Relaxed structures from a DFT study of gaseous RhO(OH); name: hydroxooxorhodium

They can include metastable forms and fragments. An ion may have rearranged or come apart. Learned potentials proposed many of the starting structures.

The neutral form of RhO(OH) (1 H, 2 O and 1 Rh atoms, triplet), relaxed in ωB97X-D3(BJ):
4
pbc="F F F"
Rh 0.49 0.163 -0.641
O 1.846 -0.784 -0.774
O -1.163 0.206 0.238
H -1.173 0.415 1.177

The cation of RhO(OH) (1 H, 2 O and 1 Rh atoms, charge +1, doublet), relaxed in ωB97X-D3(BJ):
4
pbc="F F F"
Rh 0.463 0.241 -0.602
O 1.703 -0.663 -1.121
O -1.04 0.246 0.378
H -1.126 0.175 1.344

The anion of RhO(OH) (1 H, 2 O and 1 Rh atoms, charge -1, quartet), relaxed in ωB97X-D3(BJ):
4
pbc="F F F"
Rh 0.526 -0.211 -0.424
O 2.096 -0.659 -1.041
O -1.309 0.304 0.271
H -1.312 0.567 1.194
